Relaxed structures from a DFT study of Mo(CH3NCH2) adsorbed on Si-terminated Mo5Si3(110)

They can include metastable forms and reference structures, such as a clean host or a free molecule. Learned potentials proposed many of the starting structures, and made any amorphous part.

A slab (C2H5Mo31NSi24), relaxed in rev-vdW-DF2 with the first 21 atoms held:
63
Lattice="10.0396 0 0 -0.743 10.012 0 0 0 25" pbc="T T F"
Si 9.141 0.834 6
Si 7.344 2.503 6
Si 5.547 4.172 6
Si 3.75 5.84 6
Si 1.953 7.509 6
Si 0.156 9.178 6
Mo 6.842 0.161 7.01
Mo 1.4 1.508 7.01
Mo 3.248 3.498 7.01
Mo 7.846 4.845 7.01
Mo -0.346 6.835 7.01
Mo 4.251 8.183 7.01
Si 4.121 0.834 7.129
Si 0.527 4.172 7.129
Si 6.973 7.509 7.129
Mo 8.93 2.409 8.058
Mo 5.758 2.597 8.058
Mo 5.335 5.746 8.058
Mo 2.164 5.935 8.058
Mo 1.741 9.083 8.058
Mo 8.61 9.272 8.058
Mo 5.002 0.011 9.429
Si 0.771 0.824 9.376
Si 7.462 0.821 9.374
Mo 3.24 1.645 9.429
Mo 1.422 3.34 9.41
Si 3.873 4.182 9.389
Si 7.214 4.171 9.394
Mo 7.854 6.676 9.444
Si 0.281 7.485 9.414
Si 3.629 7.505 9.377
Mo 6.091 8.326 9.414
Mo -0.36 4.997 9.453
Mo 8.898 2.394 10.725
Mo 5.733 2.587 10.728
Mo 2.156 5.951 10.73
Mo 1.737 9.098 10.732
Mo 8.615 9.225 10.727
Mo 5.363 5.742 10.77
Mo 6.85 0.159 11.733
Mo 1.425 1.49 11.729
Mo 3.237 3.455 11.739
Si 0.535 4.046 11.722
Mo 4.281 8.187 11.723
Si 4.133 0.819 11.847
Mo 7.829 4.876 11.844
Si 6.924 7.554 11.796
Mo -0.424 6.759 11.914
Si 9.148 0.828 12.75
Si 7.324 2.472 12.776
Si 5.514 4.117 12.794
Si 2.048 7.604 12.818
Si 0.137 9.176 12.78
Si 3.786 5.841 12.854
Mo 1.408 5.361 13.496
H 7.935 5.204 13.85
C 8.846 5.927 13.866
H 8.406 6.807 14.377
N -0.16 5.316 14.661
H 8.752 3.952 15.804
C 9.506 4.751 15.941
H 0.342 4.32 16.446
H 9.066 5.526 16.595

A slab (C2H5Mo31NSi24), relaxed in rev-vdW-DF2 with the first 21 atoms held:
63
Lattice="10.0396 0 0 -0.743 10.012 0 0 0 25" pbc="T T F"
Si 9.141 0.834 6
Si 7.344 2.503 6
Si 5.547 4.172 6
Si 3.75 5.84 6
Si 1.953 7.509 6
Si 0.156 9.178 6
Mo 6.842 0.161 7.01
Mo 1.4 1.508 7.01
Mo 3.248 3.498 7.01
Mo 7.846 4.845 7.01
Mo -0.346 6.835 7.01
Mo 4.251 8.183 7.01
Si 4.121 0.834 7.129
Si 0.527 4.172 7.129
Si 6.973 7.509 7.129
Mo 8.93 2.409 8.058
Mo 5.758 2.597 8.058
Mo 5.335 5.746 8.058
Mo 2.164 5.935 8.058
Mo 1.741 9.083 8.058
Mo 8.61 9.272 8.058
Mo 4.987 0.01 9.415
Si 7.464 0.822 9.362
Si 0.772 0.852 9.423
Mo 3.237 1.657 9.409
Mo 1.404 3.35 9.439
Si 3.879 4.171 9.365
Si 7.229 4.165 9.387
Mo -0.364 4.996 9.417
Mo 7.854 6.694 9.436
Si 0.292 7.512 9.391
Si 3.613 7.521 9.382
Mo 6.089 8.327 9.436
Mo 8.906 2.374 10.716
Mo 5.744 2.591 10.741
Mo 5.373 5.768 10.721
Mo 2.163 5.935 10.728
Mo 1.731 9.12 10.783
Mo 8.595 9.219 10.751
Mo 6.712 0.147 11.685
Mo 3.296 3.511 11.698
Mo 7.845 4.894 11.748
Mo 4.207 8.161 11.747
Si 4.105 0.837 11.803
Si 0.496 4.237 11.769
Mo -0.39 6.802 11.755
Mo 1.479 1.598 11.874
Si 6.938 7.524 11.859
Si 8.896 0.663 12.715
Si 7.358 2.514 12.847
Si 5.551 4.185 12.774
Si 3.764 5.834 12.767
Si 1.927 7.449 12.76
Si 0.135 9.108 12.819
Mo 9.789 2.712 13.501
N 1.414 1.537 14.094
C 1.328 0.095 14.438
H 2.4 3.302 14.744
H 1.588 9.743 14.732
H 3.392 1.827 14.845
C 2.369 2.225 14.978
H -0.106 9.918 15.282
H 2.079 2.093 16.037

A slab (C2H5Mo31NSi24), relaxed in rev-vdW-DF2 with the first 21 atoms held:
63
Lattice="10.0396 0 0 -0.743 10.012 0 0 0 25" pbc="T T F"
Si 9.141 0.834 6
Si 7.344 2.503 6
Si 5.547 4.172 6
Si 3.75 5.84 6
Si 1.953 7.509 6
Si 0.156 9.178 6
Mo 6.842 0.161 7.01
Mo 1.4 1.508 7.01
Mo 3.248 3.498 7.01
Mo 7.846 4.845 7.01
Mo -0.346 6.835 7.01
Mo 4.251 8.183 7.01
Si 4.121 0.834 7.129
Si 0.527 4.172 7.129
Si 6.973 7.509 7.129
Mo 8.93 2.409 8.058
Mo 5.758 2.597 8.058
Mo 5.335 5.746 8.058
Mo 2.164 5.935 8.058
Mo 1.741 9.083 8.058
Mo 8.61 9.272 8.058
Mo 5.002 0.017 9.414
Si 7.464 0.838 9.377
Si 0.773 0.858 9.414
Mo 3.24 1.668 9.444
Si 3.88 4.172 9.394
Si 7.221 4.162 9.389
Mo -0.367 5.003 9.41
Mo 7.854 6.698 9.428
Si 0.283 7.519 9.376
Si 3.632 7.522 9.374
Mo 6.091 8.332 9.429
Mo 1.414 3.346 9.454
Mo 8.938 2.393 10.73
Mo 5.36 5.756 10.729
Mo 2.195 5.949 10.725
Mo 1.735 9.13 10.728
Mo 8.614 9.257 10.732
Mo 5.731 2.602 10.77
Mo 6.812 0.157 11.723
Si 0.519 4.298 11.723
Mo 7.856 4.888 11.739
Mo -0.371 6.854 11.729
Mo 4.244 8.185 11.733
Si 4.169 0.79 11.796
Mo 3.263 3.467 11.844
Si 6.961 7.524 11.847
Mo 1.478 1.584 11.914
Si 9.045 0.738 12.818
Si 5.579 4.227 12.794
Si 3.769 5.872 12.776
Si 1.946 7.515 12.75
Si 0.174 9.179 12.78
Si 7.307 2.502 12.854
Mo 9.685 2.982 13.496
C 2.246 2.417 13.868
H 3.156 3.141 13.851
H 2.685 1.537 14.379
N 1.211 3.027 14.663
H 2.331 4.398 15.805
C 1.583 3.594 15.942
H 0.705 4.02 16.448
H 2.028 2.822 16.596

A slab (C2H5Mo31NSi24), relaxed in rev-vdW-DF2 with the first 21 atoms held:
63
Lattice="10.0396 0 0 -0.743 10.012 0 0 0 25" pbc="T T F"
Si 9.141 0.834 6
Si 7.344 2.503 6
Si 5.547 4.172 6
Si 3.75 5.84 6
Si 1.953 7.509 6
Si 0.156 9.178 6
Mo 6.842 0.161 7.01
Mo 1.4 1.508 7.01
Mo 3.248 3.498 7.01
Mo 7.846 4.845 7.01
Mo -0.346 6.835 7.01
Mo 4.251 8.183 7.01
Si 4.121 0.834 7.129
Si 0.527 4.172 7.129
Si 6.973 7.509 7.129
Mo 8.93 2.409 8.058
Mo 5.758 2.597 8.058
Mo 5.335 5.746 8.058
Mo 2.164 5.935 8.058
Mo 1.741 9.083 8.058
Mo 8.61 9.272 8.058
Mo 5.002 0.011 9.429
Si 0.771 0.824 9.376
Si 7.462 0.821 9.374
Mo 3.24 1.646 9.428
Mo 1.422 3.34 9.41
Si 3.873 4.182 9.389
Si 7.214 4.171 9.394
Mo 7.854 6.676 9.443
Si 0.281 7.486 9.414
Si 3.629 7.505 9.378
Mo 6.092 8.327 9.414
Mo -0.36 4.998 9.453
Mo 8.899 2.395 10.724
Mo 5.734 2.587 10.729
Mo 2.155 5.951 10.731
Mo 1.737 9.098 10.732
Mo 8.615 9.226 10.727
Mo 5.363 5.742 10.77
Mo 6.849 0.159 11.733
Mo 1.425 1.49 11.729
Mo 3.238 3.455 11.739
Si 0.535 4.046 11.723
Mo 4.282 8.187 11.722
Si 4.133 0.819 11.847
Mo 7.831 4.876 11.844
Si 6.925 7.554 11.796
Mo -0.425 6.761 11.913
Si 9.148 0.829 12.75
Si 7.325 2.472 12.776
Si 5.515 4.117 12.794
Si 2.048 7.606 12.818
Si 0.137 9.177 12.78
Si 3.787 5.841 12.855
Mo 1.409 5.363 13.496
H 7.939 5.203 13.851
C 8.846 5.93 13.867
H 8.403 6.809 14.377
N -0.156 5.327 14.664
H 8.766 3.984 15.842
C 9.518 4.788 15.957
H 0.358 4.372 16.468
H 9.078 5.575 16.597

A slab (C2H5Mo31NSi24), relaxed in rev-vdW-DF2 with the first 21 atoms held:
63
Lattice="10.0396 0 0 -0.743 10.012 0 0 0 25" pbc="T T F"
Si 9.141 0.834 6
Si 7.344 2.503 6
Si 5.547 4.172 6
Si 3.75 5.84 6
Si 1.953 7.509 6
Si 0.156 9.178 6
Mo 6.842 0.161 7.01
Mo 1.4 1.508 7.01
Mo 3.248 3.498 7.01
Mo 7.846 4.845 7.01
Mo -0.346 6.835 7.01
Mo 4.251 8.183 7.01
Si 4.121 0.834 7.129
Si 0.527 4.172 7.129
Si 6.973 7.509 7.129
Mo 8.93 2.409 8.058
Mo 5.758 2.597 8.058
Mo 5.335 5.746 8.058
Mo 2.164 5.935 8.058
Mo 1.741 9.083 8.058
Mo 8.61 9.272 8.058
Mo 5.005 0.005 9.427
Si 0.764 0.833 9.376
Si 7.47 0.82 9.375
Mo 3.241 1.647 9.426
Mo 1.425 3.343 9.413
Si 3.871 4.189 9.397
Si 7.213 4.178 9.386
Mo 7.854 6.676 9.445
Si 0.276 7.469 9.43
Si 3.636 7.495 9.372
Mo 6.096 8.322 9.424
Mo -0.365 4.986 9.459
Mo 8.9 2.394 10.744
Mo 5.732 2.582 10.699
Mo 2.162 5.964 10.741
Mo 1.741 9.104 10.713
Mo 8.623 9.228 10.732
Mo 5.376 5.732 10.789
Mo 6.858 0.146 11.735
Mo 1.431 1.508 11.722
Si 0.549 4.057 11.729
Mo 4.312 8.188 11.708
Si 4.138 0.815 11.842
Mo 3.247 3.453 11.752
Si 6.973 7.52 11.824
Mo 7.823 4.824 11.855
Mo -0.37 6.813 12.003
Si 9.148 0.827 12.762
Si 7.289 2.436 12.761
Si 5.504 4.09 12.792
Si 2.107 7.67 12.81
Si 0.174 9.223 12.765
Si 3.768 5.85 12.852
Mo 1.385 5.463 13.47
C 8.426 5.202 13.98
N 9.511 6.187 14.055
H 8.716 4.256 14.48
H 7.536 5.592 14.508
C 9.376 7.064 15.229
H 8.431 7.634 15.182
H 0.171 7.776 15.284
H 9.363 6.45 16.148
